Relaxed structures: P42/mnm MgSb2O6(100) on Imm2 SrSi6N8(100)

1 cell of MgSb2O6(100) on 1 of SrSi6N8(100), with [010] along [001]; the film is strained by +3.4% and +0.2% in the plane and −2.0% along its normal. The learned potential PET-MAD placed the film on the substrate, for up to three pairs of terminations. DFT then relaxed up to 6 Å on each side of the interface, with the rest of the substrate held and the rest of the film rigid, and the same atoms of each slab alone.

The interface (8 Mg, 40 N, 48 O, 16 Sb, 30 Si and 5 Sr atoms), relaxed in r2SCAN+rVV10:
147
Lattice="4.8067 0 0 0 9.2684 0 0 0 51.2" pbc="T T F"
N 0.351 4.637 6.566
N 3.149 2.546 7.385
Si 4.588 3.321 7.359
Si 4.583 5.946 7.365
N 3.149 6.727 7.386
N 0.699 2.849 8.748
Si 2.374 3.364 8.661
Si 2.373 5.908 8.661
N 0.699 6.42 8.751
Sr 4.745 9.264 9.024
N 3.056 2.812 10.205
N 3.057 6.452 10.208
Si 4.763 3.138 10.353
Si 4.765 6.125 10.356
N 2.616 9.266 10.385
N 0.305 4.631 11.01
Si 2.351 1.507 11.101
Si 2.351 7.758 11.101
N 0.641 1.814 11.257
N 0.641 7.451 11.26
Si 4.715 1.177 12.695
N 3.054 1.702 12.695
Sr 2.403 4.634 12.695
N 3.054 7.567 12.695
Si 4.715 8.091 12.695
N 0.646 1.829 14.127
N 0.646 7.439 14.127
Si 2.349 1.487 14.295
N 0.268 4.634 14.333
Si 2.349 7.781 14.295
N 2.671 0 14.989
Si 4.753 3.147 15.027
Si 4.753 6.121 15.027
N 3.05 2.805 15.196
N 3.05 6.463 15.196
Sr 0 0 16.627
N 0.65 2.933 16.627
Si 2.312 3.457 16.627
Si 2.312 5.812 16.627
N 0.65 6.336 16.627
N 3.05 2.805 18.058
N 3.05 6.463 18.058
Si 4.753 3.147 18.227
Si 4.753 6.121 18.227
N 2.671 0 18.265
N 0.268 4.634 18.921
Si 2.349 1.487 18.959
Si 2.349 7.781 18.959
N 0.646 1.829 19.127
N 0.646 7.439 19.127
Si 4.715 1.177 20.559
N 3.054 1.702 20.559
Sr 2.403 4.634 20.559
N 3.054 7.567 20.559
Si 4.715 8.091 20.559
N 0.654 1.833 21.968
N 0.654 7.435 21.968
N 0.18 4.634 22.082
Si 2.349 1.485 22.173
Si 2.349 7.782 22.173
Si 4.747 3.16 22.834
Si 4.747 6.108 22.834
N 2.646 0 22.906
N 3.062 2.776 23.111
N 3.062 6.492 23.111
N 0.66 2.966 24.393
N 0.66 6.301 24.393
Si 2.322 3.452 24.536
Si 2.322 5.816 24.536
Sr 0.034 -0.001 24.55
Si 4.804 3.142 25.991
Si 4.804 6.126 25.992
N 3.067 2.941 26.091
N 3.067 6.327 26.091
O 2.955 0 26.42
N 0.53 4.634 26.543
O 0.599 1.703 26.557
O 0.598 7.565 26.56
Sb 2.316 1.55 27.52
Sb 2.316 7.718 27.52
Mg 2.291 4.634 27.64
O 1.587 -0.001 28.543
O 1.56 3.028 28.633
O 1.558 6.239 28.631
O 3.875 1.631 28.795
O 3.877 7.636 28.794
O 3.883 4.633 28.933
Mg 4.752 -0.001 29.795
Sb 4.767 3.075 29.843
Sb 4.767 6.192 29.843
O 0.824 1.578 30.796
O 0.79 4.633 30.769
O 0.824 7.688 30.796
O 3.26 3.03 31.156
O 3.26 6.236 31.156
O 3.206 9.267 31.18
Sb 2.344 1.554 32.103
Mg 2.345 4.633 32.103
Sb 2.345 7.711 32.103
O 1.417 3.042 33.031
O 1.419 6.224 33.033
O 1.465 9.267 33.003
O 3.821 1.59 33.453
O 3.868 4.633 33.482
O 3.821 7.676 33.452
Sb 4.749 3.077 34.381
Sb 4.748 6.189 34.382
Mg 4.748 9.267 34.381
O 0.869 1.589 35.309
O 0.822 4.633 35.281
O 0.869 7.676 35.31
O 3.271 3.041 35.731
O 3.273 6.224 35.731
O 3.225 9.267 35.761
Sb 2.344 1.554 36.66
Mg 2.345 4.633 36.66
Sb 2.345 7.711 36.66
O 1.417 3.042 37.588
O 1.419 6.224 37.59
O 1.465 9.267 37.56
O 3.821 1.59 38.01
O 3.868 4.633 38.039
O 3.821 7.676 38.009
Sb 4.749 3.077 38.938
Sb 4.748 6.189 38.939
Mg 4.748 9.267 38.938
O 0.818 4.633 39.841
O 0.866 1.589 39.876
O 0.864 7.677 39.877
O 3.213 0 40.332
O 3.284 3.04 40.305
O 3.284 6.227 40.305
Sb 2.334 1.549 41.234
Mg 2.371 4.633 41.202
Sb 2.334 7.717 41.234
O 1.395 3.071 42.115
O 1.396 6.195 42.117
O 1.416 9.267 42.144
O 3.694 1.614 42.662
O 3.696 7.652 42.661
O 3.757 4.632 42.752
Sb 0.03 3.071 43.511
Sb 0.029 6.192 43.51
Mg 4.798 -0.001 43.648
O 0.728 4.633 44.51
O 0.514 1.667 44.629
O 0.51 7.598 44.629

The strained slab of P42/mnm MgSb2O6(100) alone (8 Mg, 48 O and 16 Sb atoms), relaxed in r2SCAN+rVV10:
72
Lattice="4.8067 0 0 0 9.2684 0 0 0 32" pbc="T T F"
O 2.908 2.953 6.9
O 2.909 6.31 6.901
O 3.159 9.266 7.05
Mg 2.39 4.631 7.874
Sb 2.432 1.553 8.019
Sb 2.432 7.709 8.019
O 1.346 9.266 8.771
O 1.285 3.005 8.87
O 1.285 6.258 8.87
O 3.787 1.567 9.418
O 3.823 4.632 9.384
O 3.786 7.696 9.419
Sb 4.736 3.082 10.293
Sb 4.736 6.181 10.293
Mg 4.766 9.266 10.32
O 0.878 1.593 11.224
O 0.807 4.632 11.192
O 0.878 7.67 11.224
O 3.271 3.039 11.651
O 3.271 6.224 11.651
O 3.217 9.266 11.685
Sb 2.34 1.553 12.582
Mg 2.341 4.632 12.582
Sb 2.341 7.71 12.582
O 1.414 3.041 13.51
O 1.415 6.223 13.512
O 1.461 9.266 13.482
O 3.817 1.589 13.932
O 3.817 7.675 13.931
O 3.865 4.632 13.961
Sb 4.745 3.076 14.86
Sb 4.744 6.188 14.861
Mg 4.744 9.266 14.86
O 0.866 1.588 15.788
O 0.818 4.632 15.76
O 0.865 7.675 15.79
O 3.268 3.04 16.21
O 3.269 6.223 16.21
O 3.221 9.266 16.24
Sb 2.34 1.553 17.139
Mg 2.341 4.632 17.139
Sb 2.341 7.71 17.139
O 1.461 9.266 18.039
O 1.414 3.041 18.067
O 1.415 6.223 18.069
O 3.817 1.589 18.489
O 3.865 4.632 18.518
O 3.817 7.675 18.488
Sb 4.745 3.076 19.418
Sb 4.744 6.188 19.418
Mg 4.744 9.266 19.417
O 0.814 4.632 20.32
O 0.862 1.588 20.355
O 0.86 7.676 20.357
O 3.28 3.038 20.785
O 3.28 6.226 20.784
O 3.209 9.267 20.811
Sb 2.33 1.548 21.713
Mg 2.367 4.632 21.681
Sb 2.33 7.716 21.713
O 1.391 3.07 22.595
O 1.393 6.194 22.596
O 1.412 9.266 22.623
O 3.69 1.613 23.141
O 3.692 7.651 23.14
O 3.753 4.631 23.231
Sb 0.026 3.07 23.99
Sb 0.025 6.191 23.989
Mg 4.795 9.266 24.127
O 0.724 4.631 24.989
O 0.51 1.666 25.108
O 0.506 7.597 25.108
